Relaxed structures: P63/mmc MoS2(0001) on P63/mmc YCuO2(11-20)

8 cells of MoS2(0001) on 1 of YCuO2(11-20), with [11-20] along [1-100]; the film is strained by +3.2% and −4.0% in the plane and +0.9% along its normal. The learned potential PET-MAD placed the film on the substrate, for up to three pairs of terminations. DFT then relaxed up to 6 Å on each side of the interface, with the rest of the substrate held and the rest of the film rigid, and the same atoms of each slab alone.

The interface (22 Cu, 32 Mo, 44 O, 64 S and 22 Y atoms), relaxed in r2SCAN+rVV10:
184
Lattice="6.0948 0 0 0 11.3472 0 0 0 56" pbc="T T F"
O 4.213 1.042 7.115
O 4.219 4.618 7.125
O 1.883 6.714 7.117
O 1.874 10.29 7.128
Cu 4.247 2.83 7.221
Y 6.092 5.678 7.181
Cu 1.859 8.502 7.224
Y 6.092 11.343 7.184
Y 3.046 0 8.683
Y 3.046 5.668 8.684
O 0.992 1.038 8.781
Cu 0.941 2.838 8.822
O 0.99 4.637 8.781
O 5.099 6.71 8.783
Cu 5.145 8.509 8.826
O 5.1 10.308 8.786
O 4.061 1.022 10.53
Cu 4.072 2.836 10.515
O 4.062 4.65 10.532
O 2.033 6.694 10.529
Cu 2.027 8.509 10.514
O 2.033 10.323 10.531
Y 0 0.001 10.575
Y 6.094 5.674 10.575
Y 3.047 0 12.293
O 1.016 1.024 12.293
Cu 1.016 2.837 12.293
O 1.016 4.649 12.293
Y 3.047 5.674 12.293
O 5.079 6.698 12.293
Cu 5.079 8.51 12.293
O 5.079 10.323 12.293
Y 0 0 14.052
O 4.063 1.024 14.052
Cu 4.063 2.837 14.052
O 4.063 4.649 14.052
Y 0 5.674 14.052
O 2.032 6.698 14.052
Cu 2.032 8.51 14.052
O 2.032 10.323 14.052
Y 3.047 0 15.811
O 1.016 1.024 15.811
Cu 1.016 2.837 15.811
O 1.016 4.649 15.811
Y 3.047 5.674 15.811
O 5.079 6.698 15.811
Cu 5.079 8.51 15.811
O 5.079 10.323 15.811
Y 0 0 17.571
O 4.063 1.024 17.571
Cu 4.063 2.837 17.571
O 4.063 4.649 17.571
Y 0 5.674 17.571
O 2.032 6.698 17.571
Cu 2.032 8.51 17.571
O 2.032 10.323 17.571
Y 3.047 0 19.33
O 1.016 1.024 19.33
Cu 1.016 2.837 19.33
O 1.016 4.649 19.33
Y 3.047 5.674 19.33
O 5.079 6.698 19.33
Cu 5.079 8.51 19.33
O 5.079 10.323 19.33
O 4.074 1.016 21.087
Cu 4.086 2.825 21.099
O 4.066 4.636 21.063
Y 6.087 5.666 21.068
O 2.022 6.689 21.089
Cu 2.013 8.499 21.102
O 2.031 10.31 21.064
Y 0.009 11.338 21.068
Cu 0.932 2.812 22.841
O 0.977 4.609 22.845
Cu 5.156 8.485 22.84
O 5.116 10.282 22.843
O 0.995 1.017 22.881
Y 3.036 5.637 22.901
O 5.097 6.691 22.88
Y 3.06 11.318 22.901
O 4.229 4.502 24.318
O 1.87 10.175 24.314
Cu 4.219 2.736 24.395
Cu 1.882 8.409 24.391
O 4.203 0.958 24.501
Y 6.08 5.621 24.5
O 1.897 6.631 24.5
Y 0.015 11.287 24.499
S 0.026 2.032 27.173
S 3.063 2.046 27.168
S 1.547 4.863 27.183
S 4.598 4.883 27.203
S 0.013 7.706 27.173
S 3.071 7.719 27.167
S 4.587 10.537 27.184
S 1.537 10.556 27.203
Mo 3.065 0.179 28.741
Mo 1.548 2.994 28.748
Mo 4.588 2.997 28.735
Mo 3.068 5.852 28.741
Mo 1.546 8.671 28.735
Mo 4.586 8.667 28.748
Mo 0.015 0.164 28.76
Mo 0.025 5.838 28.761
S 0.016 2.039 30.305
S 3.071 2.036 30.307
S 1.553 4.871 30.304
S 4.588 4.871 30.305
S 0.024 7.712 30.305
S 3.062 7.71 30.306
S 1.546 10.545 30.305
S 4.581 10.545 30.303
S 0.019 0.209 33.408
S 3.067 0.209 33.408
S 1.543 3.046 33.408
S 4.59 3.046 33.408
S 0.019 5.883 33.408
S 3.067 5.883 33.408
S 1.543 8.719 33.408
S 4.59 8.719 33.408
Mo 0.018 2.083 34.968
Mo 3.066 2.083 34.968
Mo 1.542 4.919 34.968
Mo 4.589 4.919 34.968
Mo 0.018 7.756 34.968
Mo 3.066 7.756 34.968
Mo 1.542 10.593 34.968
Mo 4.589 10.593 34.968
S 0.018 0.208 36.528
S 3.066 0.208 36.528
S 1.542 3.045 36.528
S 4.589 3.045 36.528
S 0.018 5.882 36.528
S 3.066 5.882 36.528
S 1.542 8.719 36.528
S 4.589 8.719 36.528
S 0.016 2.085 39.67
S 3.063 2.085 39.67
S 1.54 4.922 39.67
S 4.587 4.922 39.67
S 0.016 7.759 39.67
S 3.063 7.759 39.67
S 1.54 10.596 39.67
S 4.587 10.596 39.67
Mo 0.017 0.212 41.229
Mo 3.064 0.212 41.229
Mo 1.54 3.049 41.229
Mo 4.588 3.049 41.229
Mo 0.017 5.886 41.229
Mo 3.064 5.886 41.229
Mo 1.54 8.722 41.229
Mo 4.588 8.722 41.229
S 0.017 2.086 42.788
S 3.064 2.086 42.788
S 1.541 4.922 42.788
S 4.588 4.922 42.788
S 0.017 7.759 42.788
S 3.064 7.759 42.788
S 1.541 10.596 42.788
S 4.588 10.596 42.788
S 0.021 0.216 45.85
S 3.069 0.216 45.85
S 1.545 3.053 45.85
S 4.592 3.053 45.85
S 0.021 5.89 45.85
S 3.069 5.89 45.85
S 1.545 8.727 45.85
S 4.592 8.727 45.85
Mo 0.021 2.087 47.409
Mo 3.068 2.087 47.409
Mo 1.544 4.923 47.409
Mo 4.592 4.923 47.409
Mo 0.021 7.76 47.409
Mo 3.068 7.76 47.409
Mo 1.544 10.597 47.409
Mo 4.592 10.597 47.409
S 0.022 0.213 48.969
S 3.069 0.213 48.969
S 1.545 3.049 48.969
S 4.593 3.049 48.969
S 0.022 5.886 48.969
S 3.069 5.886 48.969
S 1.545 8.723 48.969
S 4.593 8.723 48.969

The strained slab of P63/mmc MoS2(0001) alone (32 Mo and 64 S atoms), relaxed in r2SCAN+rVV10:
96
Lattice="6.0948 0 0 0 11.3472 0 0 0 35.84" pbc="T T F"
S 0.023 2.032 7.051
S 3.07 2.032 7.051
S 1.546 4.869 7.051
S 4.593 4.868 7.051
S 0.022 7.705 7.05
S 3.07 7.705 7.051
S 1.547 10.542 7.051
S 4.593 10.542 7.051
Mo 0.022 0.157 8.61
Mo 3.069 0.157 8.61
Mo 1.545 2.994 8.61
Mo 4.593 2.994 8.61
Mo 0.022 5.83 8.61
Mo 3.069 5.83 8.61
Mo 1.545 8.667 8.61
Mo 4.593 8.667 8.61
S 0.021 2.03 10.169
S 3.069 2.03 10.169
S 1.545 4.867 10.169
S 4.593 4.867 10.169
S 0.022 7.704 10.169
S 3.069 7.704 10.169
S 1.545 10.54 10.169
S 4.593 10.54 10.169
S 0.032 0.157 13.228
S 3.079 0.157 13.228
S 1.556 2.994 13.228
S 4.603 2.994 13.228
S 0.032 5.831 13.228
S 3.079 5.831 13.228
S 1.556 8.668 13.228
S 4.603 8.668 13.228
Mo 0.031 2.031 14.788
Mo 3.078 2.031 14.788
Mo 1.555 4.868 14.788
Mo 4.602 4.868 14.788
Mo 0.031 7.705 14.788
Mo 3.078 7.705 14.788
Mo 1.555 10.541 14.788
Mo 4.602 10.541 14.788
S 0.031 0.157 16.349
S 3.078 0.157 16.349
S 1.555 2.994 16.349
S 4.602 2.994 16.349
S 0.031 5.83 16.349
S 3.078 5.83 16.349
S 1.555 8.667 16.349
S 4.602 8.667 16.349
S 0.029 2.034 19.49
S 3.076 2.034 19.49
S 1.552 4.871 19.49
S 4.6 4.871 19.49
S 0.029 7.707 19.49
S 3.076 7.707 19.49
S 1.552 10.544 19.49
S 4.6 10.544 19.49
Mo 0.029 0.161 21.049
Mo 3.077 0.161 21.049
Mo 1.553 2.997 21.049
Mo 4.6 2.997 21.049
Mo 0.029 5.834 21.049
Mo 3.077 5.834 21.049
Mo 1.553 8.671 21.049
Mo 4.6 8.671 21.049
S 0.03 2.034 22.608
S 3.077 2.034 22.608
S 1.554 4.871 22.608
S 4.601 4.871 22.608
S 0.03 7.708 22.608
S 3.077 7.708 22.608
S 1.554 10.544 22.608
S 4.601 10.544 22.608
S 0.034 0.165 25.67
S 3.081 0.165 25.67
S 1.558 3.002 25.67
S 4.605 3.002 25.67
S 0.034 5.838 25.67
S 3.081 5.838 25.67
S 1.558 8.675 25.67
S 4.605 8.675 25.67
Mo 0.033 2.035 27.23
Mo 3.081 2.035 27.23
Mo 1.557 4.872 27.23
Mo 4.604 4.872 27.23
Mo 0.033 7.709 27.23
Mo 3.081 7.709 27.23
Mo 1.557 10.545 27.23
Mo 4.604 10.545 27.23
S 0.034 0.161 28.79
S 3.082 0.161 28.79
S 1.558 2.998 28.79
S 4.606 2.998 28.79
S 0.034 5.835 28.79
S 3.082 5.835 28.79
S 1.558 8.671 28.79
S 4.606 8.671 28.79
